Relaxed surfaces of Ba2Au7Ga12 (P-3)

Miller indices refer to the conventional cell with roughly a = 10.6 Å, c = 4.5 Å. A slab's termination, or an adsorbate's site, needn't be the most stable one. Unless it was free, the lattice is the bulk crystal's, which may come from another functional.

A (0001) slab with H added as an adsorbate (14 Au, 4 Ba, 24 Ga and 1 H atoms), relaxed in RPBE with the first 21 atoms held:
43
Lattice="10.748 0 0 -5.374 9.308 0 0 0 22.7781" pbc="T T F"
Ga 6.69 0.632 6.53
Ga 2.576 3.198 6.53
Ga 6.856 5.478 6.53
Au 4.054 0.713 6.721
Au 8.103 3.154 6.721
Au 3.965 5.441 6.721
Ba 0 6.205 6.688
Ga -0.005 2.466 6.817
Ga -3.236 8.08 6.817
Ga 3.241 8.071 6.817
Au 0 0 7.851
Ga 8.574 1.233 8.776
Ga 2.155 1.266 8.776
Ba 5.374 3.103 8.777
Ga 5.393 6.809 8.776
Ga -1.588 4.132 9.012
Ga 2.59 5.867 9.012
Ga -1.002 8.618 9.012
Au 1.054 3.695 9.238
Au -2.7 6.548 9.238
Au 1.647 8.373 9.238
Ga -0.177 1.759 10.675
Au 3.66 1.019 11.019
Au 8.04 2.764 11.081
Au 4.354 5.602 11.056
Ga 6.971 5.156 11.237
Ga 3.407 8.076 11.196
Ga 6.337 0.683 11.252
Ga 2.714 3.496 11.303
Ba 0.029 5.992 11.578
Ga -2.858 7.85 11.787
Au -5.142 8.999 12.344
Ga 8.893 1.137 13.206
Au 1.73 8.426 13.341
Ga -0.866 8.774 13.32
Ga 1.913 1.355 13.421
Ba 5.352 3.029 13.622
Ga 3.039 6.104 13.633
Ga 5.646 6.667 13.568
Au -2.79 5.372 13.714
Au 1.584 3.94 13.755
Ga -1.059 3.477 14.002
H 4.097 0.633 14.451

A (0001) slab with H added as an adsorbate (14 Au, 4 Ba, 24 Ga and 1 H atoms), relaxed in RPBE with the first 21 atoms held:
43
Lattice="10.748 0 0 -5.374 9.308 0 0 0 22.7781" pbc="T T F"
Ga 6.69 0.632 6.53
Ga 2.576 3.198 6.53
Ga 6.856 5.478 6.53
Au 4.054 0.713 6.721
Au 8.103 3.154 6.721
Au 3.965 5.441 6.721
Ba 0 6.205 6.688
Ga -0.005 2.466 6.817
Ga -3.236 8.08 6.817
Ga 3.241 8.071 6.817
Au 0 0 7.851
Ga 8.574 1.233 8.776
Ga 2.155 1.266 8.776
Ba 5.374 3.103 8.777
Ga 5.393 6.809 8.776
Ga -1.588 4.132 9.012
Ga 2.59 5.867 9.012
Ga -1.002 8.618 9.012
Au 1.054 3.695 9.238
Au -2.7 6.548 9.238
Au 1.647 8.373 9.238
Ga -0.182 1.794 10.637
Au 3.782 0.949 11.051
Au 8.057 2.793 11.132
Au 4.313 5.643 11.078
Ga 2.778 3.43 11.248
Ga 6.402 0.665 11.283
Ga 6.932 5.214 11.275
Ga -3.216 8.155 11.421
Ga 3.187 8.038 11.49
Ba -0.032 6.022 11.605
Au 10.718 0 12.522
Ga 2.144 1.193 13.43
Ga 8.543 1.13 13.541
Ba 5.3 3.068 13.629
Au 1.681 3.804 13.63
H -0.266 4.012 13.644
Au -2.853 6.378 13.552
Ga 5.267 6.908 13.591
Au 1.216 8.541 13.585
Ga -2.055 3.852 13.75
Ga 2.764 6.177 13.783
Ga -1.372 8.638 13.863

A (0001) slab with H added as an adsorbate (14 Au, 4 Ba, 24 Ga and 1 H atoms), relaxed in RPBE with the first 21 atoms held:
43
Lattice="10.748 0 0 -5.374 9.308 0 0 0 22.7781" pbc="T T F"
Ga 6.69 0.632 6.53
Ga 2.576 3.198 6.53
Ga 6.856 5.478 6.53
Au 4.054 0.713 6.721
Au 8.103 3.154 6.721
Au 3.965 5.441 6.721
Ba 0 6.205 6.688
Ga -0.005 2.466 6.817
Ga -3.236 8.08 6.817
Ga 3.241 8.071 6.817
Au 0 0 7.851
Ga 8.574 1.233 8.776
Ga 2.155 1.266 8.776
Ba 5.374 3.103 8.777
Ga 5.393 6.809 8.776
Ga -1.588 4.132 9.012
Ga 2.59 5.867 9.012
Ga -1.002 8.618 9.012
Au 1.054 3.695 9.238
Au -2.7 6.548 9.238
Au 1.647 8.373 9.238
Ga -3.817 8.613 10.484
Au 4.284 5.597 11.044
Au 8.08 2.782 11.109
Ga 6.397 0.7 11.249
Au 3.744 0.935 11.191
Ga 6.944 5.212 11.267
Ga -0.01 2.595 11.444
Ga 2.735 3.438 11.369
Ga 3.184 8.055 11.475
Ba -0.107 6.428 11.626
Au 10.721 0 12.437
Ga -2.703 8.581 13.212
Ga 8.974 1.55 13.544
Ga 5.346 6.849 13.458
Au 1.728 8.888 13.638
Ba 5.432 2.973 13.666
Au 1.431 4.155 13.669
Au -2.917 5.974 13.679
Ga 2.781 6.353 13.752
Ga 1.61 1.6 13.969
Ga -1.266 4.034 14.031
H 6.313 0.519 14.803

A (0001) slab (14 Au, 4 Ba and 24 Ga atoms), relaxed in RPBE with the first 21 atoms held:
42
Lattice="10.748 0 0 -5.374 9.308 0 0 0 22.7781" pbc="T T F"
Ga 6.69 0.632 6.53
Ga 2.576 3.198 6.53
Ga 6.856 5.478 6.53
Au 4.054 0.713 6.721
Au 8.103 3.154 6.721
Au 3.965 5.441 6.721
Ba 0 6.205 6.688
Ga -0.005 2.466 6.817
Ga -3.236 8.08 6.817
Ga 3.241 8.071 6.817
Au 0 0 7.851
Ga 8.574 1.233 8.776
Ga 2.155 1.266 8.776
Ba 5.374 3.103 8.777
Ga 5.393 6.809 8.776
Ga -1.588 4.132 9.012
Ga 2.59 5.867 9.012
Ga -1.002 8.618 9.012
Au 1.054 3.695 9.238
Au -2.7 6.548 9.238
Au 1.647 8.373 9.238
Au 3.747 0.934 11.028
Au 8.068 2.777 11.026
Au 4.316 5.609 11.019
Ga 6.385 0.703 11.261
Ga 2.8 3.435 11.254
Ga 6.946 5.179 11.262
Ga -0.022 2.505 11.499
Ba -0.002 6.208 11.497
Ga 3.199 8.03 11.524
Ga -3.185 8.075 11.516
Au 5.369 9.3 12.46
Ga 2.153 1.235 13.414
Ga 8.584 1.231 13.412
Ga 5.392 6.818 13.423
Ba 5.374 3.098 13.576
Au 1.44 3.873 13.55
Au -2.721 6.114 13.569
Au 1.273 8.62 13.571
Ga -1.457 3.815 13.738
Ga 2.797 6.124 13.721
Ga -1.342 8.645 13.767

A (0001) slab with CO added as an adsorbate (14 Au, 4 Ba, 1 C, 24 Ga and 1 O atoms), relaxed in RPBE with the first 21 atoms held:
44
Lattice="10.748 0 0 -5.374 9.308 0 0 0 22.7781" pbc="T T F"
Ga 6.69 0.632 6.53
Ga 2.576 3.198 6.53
Ga 6.856 5.478 6.53
Au 4.054 0.713 6.721
Au 8.103 3.154 6.721
Au 3.965 5.441 6.721
Ba 0 6.205 6.688
Ga -0.005 2.466 6.817
Ga -3.236 8.08 6.817
Ga 3.241 8.071 6.817
Au 0 0 7.851
Ga 8.574 1.233 8.776
Ga 2.155 1.266 8.776
Ba 5.374 3.103 8.777
Ga 5.393 6.809 8.776
Ga -1.588 4.132 9.012
Ga 2.59 5.867 9.012
Ga -1.002 8.618 9.012
Au 1.054 3.695 9.238
Au -2.7 6.548 9.238
Au 1.647 8.373 9.238
Ga 3.977 8.266 10.518
Ga -0.189 1.876 10.747
Au 3.783 0.909 11.085
Au 8.002 2.804 11.055
Au 4.286 5.547 11.238
Ga 6.435 0.603 11.29
Ga 2.758 3.387 11.315
Ga 6.957 5.249 11.354
Ga -3.055 7.989 11.549
Ba 0.223 6.124 11.645
Au -5.3 9.186 12.515
Au 0.829 2.997 13.069
Ga 3.396 7.279 13.239
Ga 8.642 1.095 13.43
Ga 2.299 0.866 13.542
Ba 5.415 3.019 13.635
Ga -1.613 3.67 13.65
Au -2.564 6.036 13.711
Au 1.222 8.723 13.715
Ga -1.293 8.371 14.05
Ga 5.895 7.09 14.159
C 3.561 3.214 16.191
O 2.873 3.265 17.1

A (0001) slab with CO added as an adsorbate (14 Au, 4 Ba, 1 C, 24 Ga and 1 O atoms), relaxed in RPBE with the first 21 atoms held:
44
Lattice="10.748 0 0 -5.374 9.308 0 0 0 22.7781" pbc="T T F"
Ga 6.69 0.632 6.53
Ga 2.576 3.198 6.53
Ga 6.856 5.478 6.53
Au 4.054 0.713 6.721
Au 8.103 3.154 6.721
Au 3.965 5.441 6.721
Ba 0 6.205 6.688
Ga -0.005 2.466 6.817
Ga -3.236 8.08 6.817
Ga 3.241 8.071 6.817
Au 0 0 7.851
Ga 8.574 1.233 8.776
Ga 2.155 1.266 8.776
Ba 5.374 3.103 8.777
Ga 5.393 6.809 8.776
Ga -1.588 4.132 9.012
Ga 2.59 5.867 9.012
Ga -1.002 8.618 9.012
Au 1.054 3.695 9.238
Au -2.7 6.548 9.238
Au 1.647 8.373 9.238
Ga 4.021 8.307 10.482
Au 3.782 0.939 11.04
Au 8.038 2.814 11.016
Ga 6.434 0.672 11.247
Au 4.249 5.556 11.233
Ga 6.934 5.27 11.344
Ga -0.035 2.482 11.396
Ga 2.707 3.4 11.414
Ga -3.162 8.071 11.433
Ba 0.193 6.187 11.618
Au 0.038 0.051 12.45
Ga 3.399 7.405 13.189
Ga 2.324 0.931 13.417
Ga 8.61 1.155 13.475
Ba 5.445 3.064 13.58
Ga -1.583 3.706 13.575
Au 1.151 3.333 13.677
Au -2.596 6.047 13.684
Au 1.173 8.813 13.679
Ga -1.347 8.408 14.01
Ga 5.922 7.237 14.058
C 1.511 4.08 15.542
O 1.794 4.813 16.391

A (0001) slab with CO added as an adsorbate (14 Au, 4 Ba, 1 C, 24 Ga and 1 O atoms), relaxed in RPBE with the first 21 atoms held:
44
Lattice="10.748 0 0 -5.374 9.308 0 0 0 22.7781" pbc="T T F"
Ga 6.69 0.632 6.53
Ga 2.576 3.198 6.53
Ga 6.856 5.478 6.53
Au 4.054 0.713 6.721
Au 8.103 3.154 6.721
Au 3.965 5.441 6.721
Ba 0 6.205 6.688
Ga -0.005 2.466 6.817
Ga -3.236 8.08 6.817
Ga 3.241 8.071 6.817
Au 0 0 7.851
Ga 8.574 1.233 8.776
Ga 2.155 1.266 8.776
Ba 5.374 3.103 8.777
Ga 5.393 6.809 8.776
Ga -1.588 4.132 9.012
Ga 2.59 5.867 9.012
Ga -1.002 8.618 9.012
Au 1.054 3.695 9.238
Au -2.7 6.548 9.238
Au 1.647 8.373 9.238
Ga -3.763 8.626 10.503
Ga 3.88 8.216 10.681
Au 4.321 5.516 11.046
Au 8.07 2.841 11.079
Ga 6.477 0.706 11.319
Au 3.839 0.924 11.264
Ga 2.722 3.375 11.341
Ga 7.008 5.288 11.282
Ga -0.017 2.715 11.562
Ba -0.071 6.572 11.815
Au 0.063 0.156 12.478
Au 2.479 8.549 13.032
Ga -2.719 8.592 13.208
Ga 5.456 6.972 13.441
Ga 8.872 1.603 13.529
Ba 5.406 3.217 13.596
Ga 3.027 6.054 13.598
Au 1.427 4.079 13.701
Au -2.878 5.95 13.742
Ga 1.675 1.574 14.139
Ga -1.223 4.021 14.078
C 0.025 7.657 14.676
O 0.088 8.008 15.77

A (0001) slab (14 Au, 4 Ba and 24 Ga atoms), relaxed in RPBE with the first 21 atoms held:
42
Lattice="10.748 0 0 -5.374 9.308 0 0 0 22.7781" pbc="T T F"
Ga 6.69 0.632 6.53
Ga 2.576 3.198 6.53
Ga 6.856 5.478 6.53
Au 4.054 0.713 6.721
Au 8.103 3.154 6.721
Au 3.965 5.441 6.721
Ba 0 6.205 6.688
Ga -0.005 2.466 6.817
Ga -3.236 8.08 6.817
Ga 3.241 8.071 6.817
Au 0 0 7.851
Ga 8.574 1.233 8.776
Ga 2.155 1.266 8.776
Ba 5.374 3.103 8.777
Ga 5.393 6.809 8.776
Ga -1.588 4.132 9.012
Ga 2.59 5.867 9.012
Ga -1.002 8.618 9.012
Au 1.054 3.695 9.238
Au -2.7 6.548 9.238
Au 1.647 8.373 9.238
Ga 3.976 8.261 10.513
Ga -0.19 1.884 10.755
Au 3.783 0.917 11.082
Au 7.998 2.803 11.058
Au 4.287 5.548 11.246
Ga 6.433 0.595 11.286
Ga 2.755 3.392 11.318
Ga 6.959 5.254 11.346
Ba 0.22 6.123 11.647
Ga -3.051 7.993 11.552
Au 5.444 9.179 12.508
Au 0.839 2.997 13.083
Ga 3.385 7.281 13.244
Ga 8.642 1.095 13.42
Ga 2.293 0.854 13.544
Ba 5.453 3.021 13.588
Ga -1.6 3.67 13.672
Au -2.568 6.03 13.713
Au 1.215 8.735 13.719
Ga 5.874 7.059 14.134
Ga -1.296 8.366 14.057
